Relaxed crystal structures

SnVF5 (Ima2), relaxed in r2SCAN+U:
{"group": "Ima2", "cell": {"a": 7.328, "b": 9.24, "c": 8.654}, "sites": [["V", "4a", 0, 0, 0], ["Sn", "4b", 0.25, 0.1746, 0.3537], ["F", "4b", 0.25, -0.074, 0.0029], ["F", "8c", 0.0692, 0.1379, 0.1593], ["F", "8c", 0.0684, 0.142, -0.1535]]}
